Relaxed structures from a DFT study of these cases:
- the (210) surface of RuSi (Pm-3m)
- the (111) surface of RuSi (Pm-3m)
- the (100) surface of RuSi (Pm-3m)
- the (110) surface of RuSi (Pm-3m)
- the (211) surface of RuSi (Pm-3m)

They can include metastable forms and reference structures, such as a clean host or a free molecule. Learned potentials proposed many of the starting structures, and made any amorphous part.

A slab (5 Ru and 6 Si atoms), relaxed in rev-vdW-DF2 with the first atom held:
11
Lattice="2.9308 0 0 0 2.9308 0 0 0 28" pbc="T T F"
Ru 1.465 1.465 13.327
Si 0.002 0.003 5.937
Ru 1.468 1.469 7.493
Si 0.002 0.003 8.892
Ru 1.466 1.467 10.409
Si 0.001 0.001 11.854
Si 0 0.001 14.799
Ru 1.465 1.466 16.245
Si 2.929 0.002 17.761
Ru 1.464 1.467 19.16
Si 2.929 0.002 20.716

A slab (6 Ru and 5 Si atoms), relaxed in rev-vdW-DF2 with the first atom held:
11
Lattice="2.9308 0 0 0 2.9308 0 0 0 28" pbc="T T F"
Si 0 0 13.327
Ru 1.448 1.431 6.146
Si 2.915 2.901 7.353
Ru 1.469 1.473 8.978
Si 2.93 2.93 10.355
Ru 1.468 1.468 11.872
Ru 1.466 1.466 14.783
Si 2.928 2.93 16.299
Ru 1.466 1.474 17.677
Si 2.917 2.899 19.302
Ru 1.45 1.429 20.509

A slab (7 Ru and 7 Si atoms), relaxed in rev-vdW-DF2 with the first 2 atoms held:
14
Lattice="2.9308 0 0 0 4.1448 0 0 0 26" pbc="T T F"
Ru 1.465 0 12.217
Si 0 2.072 12.217
Si 0.004 0.002 5.926
Ru 1.469 2.075 6.095
Si 2.927 2.074 8.029
Ru 1.447 0.002 8.133
Si 2.925 0.001 10.139
Ru 1.466 2.073 10.162
Si 2.928 0 14.295
Ru 1.455 2.073 14.272
Ru 1.472 0.001 16.3
Si 2.922 2.073 16.404
Ru 1.444 2.073 18.338
Si 2.911 0.001 18.508

A slab (8 Ru and 9 Si atoms), relaxed in rev-vdW-DF2 with the first 3 atoms held:
17
Lattice="4.1448 0 0 -2.0724 3.5895 0 0 0 27" pbc="T T F"
Ru 2.072 1.197 11.922
Si 0 2.393 12.768
Ru 0 0 13.614
Si 0 0.002 6.068
Ru 2.072 1.198 6.922
Si 0 2.394 7.519
Ru 0 0.001 8.58
Si 2.072 1.197 9.354
Ru 0 2.394 10.252
Si 0 0 11.082
Si 2.073 1.196 14.455
Ru 0.002 2.393 15.285
Si 0.003 0 16.184
Ru 2.076 1.196 16.957
Si 0.005 2.393 18.019
Ru 0.005 0 18.615
Si 2.077 1.196 19.47

A slab (9 Ru and 8 Si atoms), relaxed in rev-vdW-DF2 with the first 3 atoms held:
17
Lattice="4.1448 0 0 -2.0724 3.5895 0 0 0 27" pbc="T T F"
Si 0 0 11.922
Ru 2.072 1.197 12.768
Si 0 2.393 13.614
Ru 0 2.393 6.212
Si 0 0 6.789
Ru 2.072 1.197 7.831
Si 0 2.393 8.547
Ru 0 0 9.451
Si 2.072 1.197 10.224
Ru 0 2.393 11.111
Ru 0 0 14.425
Si 2.072 1.197 15.313
Ru 0 2.393 16.085
Si 0 0 16.99
Ru 2.073 1.197 17.706
Si 0 2.393 18.748
Ru 0 0 19.325

A slab (10 Ru and 11 Si atoms), relaxed in rev-vdW-DF2 with the first 5 atoms held:
21
Lattice="2.9308 0 0 0 6.5534 0 0 0 27" pbc="T T F"
Si 0 5.243 11.243
Ru 1.465 0.655 11.898
Si 0 2.621 12.553
Ru 1.465 4.587 13.209
Si 0 0 13.864
Si 0.001 2.813 6.088
Ru 1.467 4.607 6.801
Si 0.001 6.532 7.221
Ru 1.465 1.864 7.898
Si 0.001 3.941 8.614
Ru 1.465 5.905 9.335
Si 0 1.29 9.903
Ru 1.464 3.253 10.552
Ru 1.464 1.99 14.555
Si 2.93 3.953 15.204
Ru 1.464 5.891 15.772
Si 0 1.302 16.492
Ru 1.463 3.379 17.209
Si 0.001 5.265 17.886
Ru 1.467 0.636 18.305
Si 0 2.431 19.019

A slab (11 Ru and 10 Si atoms), relaxed in rev-vdW-DF2 with the first 5 atoms held:
21
Lattice="2.9308 0 0 0 6.5534 0 0 0 27" pbc="T T F"
Ru 1.465 3.277 11.243
Si 0 5.243 11.898
Ru 1.465 0.655 12.553
Si 0 2.621 13.209
Ru 1.465 4.587 13.864
Ru 1.471 0.781 6.156
Si 0.002 2.633 6.645
Ru 1.463 4.511 7.396
Si 0.001 6.512 7.856
Ru 1.435 1.922 8.714
Si 2.924 3.895 9.238
Ru 1.469 5.879 9.962
Si 2.922 1.285 10.577
Si 0.005 0.025 14.53
Ru 1.471 1.985 15.145
Si 0.001 3.969 15.869
Ru 1.481 5.941 16.393
Si 2.924 1.351 17.252
Ru 1.461 3.353 17.711
Si 2.925 5.23 18.463
Ru 1.456 0.528 18.952

A slab (12 Ru and 12 Si atoms), relaxed in rev-vdW-DF2 with the first 4 atoms held:
24
Lattice="4.1448 0 0 0 5.0763 0 0 0 27" pbc="T T F"
Si 0 0 11.982
Ru 0 2.538 11.982
Si 2.072 1.692 13.179
Ru 2.072 4.23 13.179
Si 2.073 1.742 6.089
Ru 2.073 4.281 6.203
Si 0.001 3.436 7.047
Ru 0 0.958 7.226
Si 2.073 0.013 8.426
Ru 2.073 2.547 8.49
Si 0 1.723 9.541
Ru 0 4.262 9.604
Ru 2.072 0.844 10.822
Si 2.073 3.396 10.802
Ru 0 0.848 14.339
Si 0 3.372 14.36
Ru 2.072 2.507 15.558
Si 2.072 5.046 15.621
Si 0 1.68 16.736
Ru 0 4.223 16.672
Ru 2.072 0.735 17.936
Si 2.072 3.333 18.115
Ru 4.144 2.488 18.959
Si 4.144 5.027 19.073
